Relaxed structures: Ba2YMoO6

In Ba2YMoO6, one Y atom in 4 was replaced by Sc, Co or La. All runs used one cell of 40 atoms, in which the atoms and the lattice relaxed.

Sc substituting for Y in Ba2YMoO6 (Fm-3m), 1 in 4, relaxed in r2SCAN:
{"group": "Pm-3m", "cell": {"a": 8.341}, "sites": [["Ba", "8g", 0.2463, 0.2463, 0.2463], ["Mo", "1b", 0.5, 0.5, 0.5], ["Mo", "3d", 0, 0, 0.5], ["O", "6e", 0, 0, 0.2581], ["O", "6f", 0.2662, 0.5, 0.5], ["O", "12h", 0, 0.2338, 0.5], ["Sc", "1a", 0, 0, 0], ["Y", "3c", 0, 0.5, 0.5]]}

Sc substituting for Y in Ba2YMoO6 (Fm-3m), 1 in 4, relaxed in PBEsol:
{"group": "Pm-3m", "cell": {"a": 8.287}, "sites": [["Ba", "8g", 0.2465, 0.2465, 0.2465], ["Mo", "1b", 0.5, 0.5, 0.5], ["Mo", "3d", 0, 0, 0.5], ["O", "6e", 0, 0, 0.258], ["O", "6f", 0.2655, 0.5, 0.5], ["O", "12h", 0, 0.2343, 0.5], ["Sc", "1a", 0, 0, 0], ["Y", "3c", 0, 0.5, 0.5]]}

Sc substituting for Y in Ba2YMoO6 (Fm-3m), 1 in 4, relaxed in HSE06:
{"group": "Pm-3m", "cell": {"a": 8.311}, "sites": [["Ba", "8g", 0.2454, 0.2454, 0.2454], ["Mo", "1b", 0.5, 0.5, 0.5], ["Mo", "3d", 0, 0, 0.5], ["O", "6e", 0, 0, 0.2583], ["O", "6f", 0.2673, 0.5, 0.5], ["O", "12h", 0, 0.2331, 0.5], ["Sc", "1a", 0, 0, 0], ["Y", "3c", 0, 0.5, 0.5]]}

Co substituting for Y in Ba2YMoO6 (Fm-3m), 1 in 4, spin-polarized, relaxed in r2SCAN:
{"group": "Pm-3m", "cell": {"a": 8.339}, "sites": [["Ba", "8g", 0.2433, 0.2433, 0.2433], ["Co", "1a", 0, 0, 0], ["Mo", "1b", 0.5, 0.5, 0.5], ["Mo", "3d", 0, 0, 0.5], ["O", "6e", 0, 0, 0.2668], ["O", "6f", 0.2675, 0.5, 0.5], ["O", "12h", 0, 0.2352, 0.5], ["Y", "3c", 0, 0.5, 0.5]]}

Co substituting for Y in Ba2YMoO6 (Fm-3m), 1 in 4, spin-polarized, relaxed in PBEsol (doubtful):
{"group": "Pm-3m", "cell": {"a": 8.272}, "sites": [["Ba", "8g", 0.2438, 0.2438, 0.2438], ["Co", "1a", 0, 0, 0], ["Mo", "1b", 0.5, 0.5, 0.5], ["Mo", "3d", 0, 0, 0.5], ["O", "6e", 0, 0, 0.2646], ["O", "6f", 0.2657, 0.5, 0.5], ["O", "12h", 0, 0.2348, 0.5], ["Y", "3c", 0, 0.5, 0.5]]}

Co substituting for Y in Ba2YMoO6 (Fm-3m), 1 in 4, spin-polarized, relaxed in HSE06:
{"group": "Pm-3m", "cell": {"a": 8.325}, "sites": [["Ba", "8g", 0.2423, 0.2423, 0.2423], ["Co", "1a", 0, 0, 0], ["Mo", "1b", 0.5, 0.5, 0.5], ["Mo", "3d", 0, 0, 0.5], ["O", "6e", 0, 0, 0.2714], ["O", "6f", 0.2701, 0.5, 0.5], ["O", "12h", 0, 0.2357, 0.5], ["Y", "3c", 0, 0.5, 0.5]]}

La substituting for Y in Ba2YMoO6 (Fm-3m), 1 in 4, relaxed in r2SCAN:
{"group": "Pm-3m", "cell": {"a": 8.454}, "sites": [["Ba", "8g", 0.2531, 0.2531, 0.2531], ["La", "1a", 0, 0, 0], ["Mo", "1b", 0.5, 0.5, 0.5], ["Mo", "3d", 0, 0, 0.5], ["O", "6e", 0, 0, 0.2736], ["O", "6f", 0.266, 0.5, 0.5], ["O", "12h", 0, 0.2345, 0.5], ["Y", "3c", 0, 0.5, 0.5]]}

La substituting for Y in Ba2YMoO6 (Fm-3m), 1 in 4, relaxed in PBEsol:
{"group": "Pm-3m", "cell": {"a": 8.398}, "sites": [["Ba", "8g", 0.2529, 0.2529, 0.2529], ["La", "1a", 0, 0, 0], ["Mo", "1b", 0.5, 0.5, 0.5], ["Mo", "3d", 0, 0, 0.5], ["O", "6e", 0, 0, 0.2728], ["O", "6f", 0.2657, 0.5, 0.5], ["O", "12h", 0, 0.2349, 0.5], ["Y", "3c", 0, 0.5, 0.5]]}

La substituting for Y in Ba2YMoO6 (Fm-3m), 1 in 4, relaxed in HSE06:
{"group": "Pm-3m", "cell": {"a": 8.426}, "sites": [["Ba", "8g", 0.2549, 0.2549, 0.2549], ["La", "1a", 0, 0, 0], ["Mo", "1b", 0.5, 0.5, 0.5], ["Mo", "3d", 0, 0, 0.5], ["O", "6e", 0, 0, 0.2752], ["O", "6f", 0.2673, 0.5, 0.5], ["O", "12h", 0, 0.2349, 0.5], ["Y", "3c", 0, 0.5, 0.5]]}
